Relaxed surfaces of CdZnGe2P4 (I-4)

Miller indices refer to the conventional cell with roughly a = 5.6 Å, c = 10.8 Å. A slab's termination, or an adsorbate's site, needn't be the most stable one. Unless it was free, the lattice is the bulk crystal's, which may come from another functional.

A (110) slab (3 Cd, 6 Ge, 12 P and 3 Zn atoms), relaxed in r2SCAN+rVV10 with the first 8 atoms held:
24
Lattice="6.6785 0 0 -2.0241 6.3643 0 0 0 24.3815" pbc="T T F"
P 0.101 2.518 11.132
Cd 0 0 11.157
Ge 2.327 3.182 11.157
P 2.285 5.505 11.181
P 3.446 2.333 13.007
Ge 3.339 0 13.128
Zn -1.012 3.182 13.128
P -0.876 5.555 13.249
P 2.272 5.819 6.916
P -0.214 2.365 7.173
Cd 2.073 3.417 7.537
Ge 6.255 0.132 7.658
P -0.872 5.537 9.004
Zn 1.392 6.354 9.11
Ge -1.016 3.2 9.181
P 3.487 2.362 9.317
P 2.437 5.678 15.046
Ge 0.003 0.019 15.128
P 0.031 2.349 15.111
Cd 2.447 3.146 15.248
Ge 5.272 3.297 16.642
Zn 3.087 0.282 16.673
P -1.075 5.577 17.099
P 3.444 2.423 17.56

A (100) slab (4 Cd, 8 Ge, 16 P and 4 Zn atoms), relaxed in r2SCAN+rVV10:
32
Lattice="5.5753 0 0 0 10.7815 0 0 0 25.3939" pbc="T T F"
P 1.874 4.779 7.217
P 3.481 6.364 7.264
Ge 5.55 5.531 8.539
Ge 2.403 8.118 8.582
Cd 0.549 10.045 8.692
Zn 2.517 3.198 8.805
P 4.449 3.916 9.813
P 1.471 1.383 9.89
P 4.025 9.272 9.904
P 1.16 6.814 10.049
Ge 2.851 0.004 11.234
Cd 2.824 5.331 11.215
Ge 0.06 2.629 11.316
Zn 5.447 8.137 11.428
P 4.176 1.352 12.569
P 1.489 9.399 12.615
P 1.298 4.008 12.779
P 4.187 6.742 12.825
Zn 2.916 2.746 13.966
Ge 2.728 8.02 14.078
Ge 5.512 5.394 14.16
Cd 5.539 10.721 14.179
P 1.628 1.423 15.345
P 4.338 3.881 15.49
P 1.317 6.774 15.504
P 3.914 9.306 15.581
Zn 0.27 8.589 16.589
Cd 2.239 4.655 16.702
Ge 0.385 2.728 16.812
Ge 2.813 0.14 16.855
P 4.882 0.973 18.13
P 0.913 10.17 18.177

A (103) slab (8 Cd, 16 Ge, 32 P and 8 Zn atoms), relaxed in r2SCAN+rVV10 with the first 22 atoms held:
64
Lattice="10.3329 0 0 3.0082 10.7371 0 0 0 26.4626" pbc="T T F"
P 4.112 0.402 11.333
P 5.617 5.771 11.333
Cd 7.129 3.793 11.721
Cd 8.633 9.161 11.721
P 9.468 4.656 12.091
P 10.972 10.024 12.091
Ge 10.791 2.767 12.476
Ge 12.295 8.135 12.476
P 2.663 3.489 12.769
P 4.167 8.858 12.769
Ge 4.121 1.741 13.231
Ge 5.625 7.109 13.231
P 6.256 2.519 13.713
P 7.76 7.887 13.713
Zn 7.783 0.714 13.986
Zn 9.287 6.083 13.986
P 9.933 1.667 14.353
P 11.437 7.035 14.353
Cd 2.617 5.057 14.742
Cd 4.121 10.425 14.742
P 3.451 0.552 15.111
P 4.955 5.92 15.111
P 4.898 0.186 7.693
P 5.73 4.942 7.909
Ge 2.658 0.039 8.06
P 10.08 4.627 8.087
P 11.556 10.081 8.1
Zn 7.858 3.922 8.404
Zn 9.396 9.295 8.468
Cd 1.393 2.751 8.636
P 4.081 3.729 8.935
Cd 2.617 8.236 8.923
P 5.087 8.729 8.972
Ge 6.362 6.754 9.377
Ge 5.045 1.647 9.483
P 8.582 7.504 9.727
P 7.254 2.181 9.834
Ge 8.674 0.397 10.124
Ge 10.097 5.743 10.09
P 0.477 1.288 10.655
P 1.902 6.579 10.678
Zn 3.489 4.823 10.949
Zn 4.958 10.185 10.94
Ge 6.199 4.03 15.497
Ge 7.818 9.391 15.456
P 8.414 4.77 15.85
P 10.011 10.17 15.879
Ge 9.779 2.95 16.275
Ge 11.488 8.362 16.278
P 1.661 3.579 16.616
P 3.37 8.991 16.78
Zn 3.346 1.987 16.983
Zn 4.985 7.192 17.085
P 5.202 3.366 17.53
Cd 8.834 6.578 17.538
P 7.024 8.39 17.451
Cd 6.771 1.09 17.87
Ge 2.234 5.342 17.873
Ge 0.492 0.134 18.017
P 9.253 1.799 18.266
P 11.167 7.14 18.292
P 4.436 5.242 18.523
Ge 7.357 10.41 18.605
P 2.436 0.853 18.998

A (121) slab (5 Cd, 10 Ge, 20 P and 5 Zn atoms), relaxed in r2SCAN+rVV10 with the first 14 atoms held:
40
Lattice="6.6785 0 0 0.303 10.3285 0 0 0 26.1496" pbc="T T F"
Cd 4.654 8.892 11.065
P 5.53 2.959 11.251
Ge 3.339 2.257 11.672
P 4.553 6.574 12.048
Ge 2.327 5.951 12.279
P 3.232 0.147 12.675
Zn 1.315 9.644 12.887
P 2.369 3.795 13.143
Cd 6.678 3.01 13.494
P 1.179 7.405 13.68
Ge 5.666 6.703 14.101
P 6.577 0.691 14.478
Ge 4.351 0.068 14.708
P 5.559 4.593 15.104
P 6.604 8.851 7.429
P 5.8 0.709 7.676
P 5.03 5.263 8.004
Ge 4.84 7.462 8.064
Zn 3.652 0.719 8.541
P 3.284 8.874 8.818
Cd 2.777 4.658 8.869
Ge 1.154 8.219 9.381
P 2.232 2.229 9.568
Ge 6.656 1.409 9.795
P 1.15 6.027 10.206
Zn 5.602 5.189 10.405
P 0.325 9.724 10.876
Zn 3.347 3.805 15.295
P 4.646 8.234 15.557
P 3.079 1.523 16.018
Cd 2.202 7.582 16.074
Ge 0.907 0.76 16.617
P 2.294 5.112 16.887
Ge 6.705 4.614 17.175
Zn 6.092 8.02 17.443
Cd 4.674 1.808 17.827
P 1.327 9.193 17.884
P 0.296 2.471 18.169
P 5.617 6.038 18.652
Ge 3.268 6.119 18.767

A (102) slab (6 Cd, 12 Ge, 24 P and 6 Zn atoms), relaxed in r2SCAN+rVV10 with the first 16 atoms held:
48
Lattice="5.5753 0 0 0 15.5105 0 0 0 24.2695" pbc="T T F"
P 4.284 1.818 11.065
P 4.113 13.555 11.123
Ge 0 3.747 11.154
Zn 0 7.625 11.154
P 4.078 9.475 11.16
Cd 0 11.502 11.154
Ge 0 15.38 11.154
P 4.25 5.651 11.266
P 1.497 7.569 13.003
Cd 2.788 1.743 13.092
P 1.325 3.796 13.061
Ge 2.788 5.621 13.092
Ge 2.788 9.498 13.092
Zn 2.788 13.376 13.092
P 1.291 15.226 13.098
P 1.462 11.403 13.204
P 4.34 5.835 6.94
P 3.868 2.196 6.998
P 3.895 13.432 7.086
P 4.042 9.579 7.26
Cd 5.129 0.054 7.573
Ge 5.16 3.828 7.719
Zn 5.199 11.623 7.72
Ge 5.264 7.734 7.78
Cd 2.849 5.727 9.114
P 1.49 11.596 9.116
Ge 2.854 13.512 9.113
Zn 2.833 1.812 9.157
P 1.324 3.709 9.233
P 1.396 7.777 9.243
Ge 2.772 9.683 9.222
P 1.45 15.402 9.276
Zn 5.569 3.666 15.038
P 4.097 5.504 15.011
P 4.134 9.537 15.011
P 4.27 13.294 14.973
P 4.328 1.672 15.119
Ge 0.052 11.366 15.115
Ge 0.002 15.193 15.053
Cd 0.105 7.524 15.174
Ge 2.461 1.718 16.375
Ge 2.398 5.579 16.547
Zn 2.36 9.384 16.579
Cd 2.431 13.139 16.683
P 1.251 15.41 17.014
P 1.352 3.599 17.059
P 0.982 11.168 17.192
P 1.456 7.367 17.413

A (211) slab (5 Cd, 10 Ge, 20 P and 5 Zn atoms), relaxed in r2SCAN+rVV10 with the first 14 atoms held:
40
Lattice="6.6785 0 0 -0.303 10.3285 0 0 0 26.1157" pbc="T T F"
P 1.982 2.241 11.139
Ge 3.036 8.071 11.441
P 0.845 8.866 11.638
Ge 2.024 4.378 12.048
P 6.477 4.982 12.325
Zn 1.012 0.684 12.656
P 5.471 1.423 13.092
Cd 6.375 7.319 13.263
P 4.007 8.123 13.569
Ge 5.363 3.625 13.87
P 3.172 4.42 14.067
Ge 4.048 10.26 14.478
P 2.125 0.536 14.754
Zn 3.036 6.567 15.085
Ge 4.499 3.73 7.165
P 2.201 3.454 7.333
P 0.846 0.092 8.004
P 6.159 6.755 8.446
Cd 1.695 5.653 8.516
Zn 2.616 9.834 8.579
Ge 1.025 2.273 8.969
P 5.499 3.033 9.172
Ge -0.214 8.739 9.514
P 4.269 9.45 10.037
Zn 5.462 5.249 10.141
P 3.17 5.874 10.634
Cd 4.37 1.551 10.811
P 0.834 7.296 15.392
Cd 2.141 2.841 15.805
P 6.425 3.705 16.001
Ge 0.727 9.375 16.376
P 5.485 0.058 16.574
Ge 6.473 5.87 16.831
P 4.307 6.569 17.129
Zn 4.962 2.364 17.179
Cd 3.651 8.903 17.875
Ge 2.924 5.089 18.098
P 3.006 2.876 18.314
P 1.286 8.619 18.651
P 1.056 6.39 18.788

A (101) slab (6 Cd, 12 Ge, 24 P and 6 Zn atoms), relaxed in r2SCAN+rVV10 with the first 24 atoms held:
48
Lattice="6.6785 0 0 -2.0241 10.1327 0 0 0 29.8214" pbc="T T F"
Cd 4.351 1.069 11.489
Cd 0 6.135 11.489
P 3.232 3.23 12.142
P -1.119 8.297 12.142
Zn 1.012 2.603 12.727
Zn 3.339 7.669 12.727
P -0.101 4.573 13.464
P 2.226 9.639 13.464
Ge 4.351 4.137 13.965
Ge 0 9.203 13.965
P 0.876 1.018 14.497
P 3.203 6.084 14.497
Ge 5.363 0.604 15.203
Ge 1.012 5.67 15.203
P 4.393 2.659 15.757
P 0.042 7.725 15.757
Cd 2.024 2.138 16.441
Cd 4.351 7.204 16.441
P 0.905 4.299 17.095
P 3.232 9.366 17.095
Zn 5.363 3.672 17.679
Zn 1.012 8.738 17.679
P 1.923 0.575 18.416
P 4.25 5.642 18.416
P 5.849 1.323 7.552
Zn 3.688 1.813 8.289
P 4.372 9.414 8.291
P 2.282 3.649 8.354
Ge 0.122 2.945 9.064
P 5.636 4.976 9.363
Ge 2.586 8.472 9.451
P 1.02 10.071 9.521
Ge 3.501 4.534 10.15
Ge -1.112 9.772 10.351
P 2.447 6.624 10.76
P 0.043 1.651 10.95
Ge 6.382 0.103 18.937
Ge 2.062 5.19 18.944
P 0.849 7.129 19.433
P 5.171 2.068 19.501
Ge 2.935 1.724 20.222
Ge -1.242 6.384 20.298
P 4.365 8.541 20.685
Cd -0.342 3.802 20.92
P 2.179 3.864 20.86
Cd 1.875 8.662 21.14
Zn -0.804 9.75 21.804
P 3.099 0.645 22.305
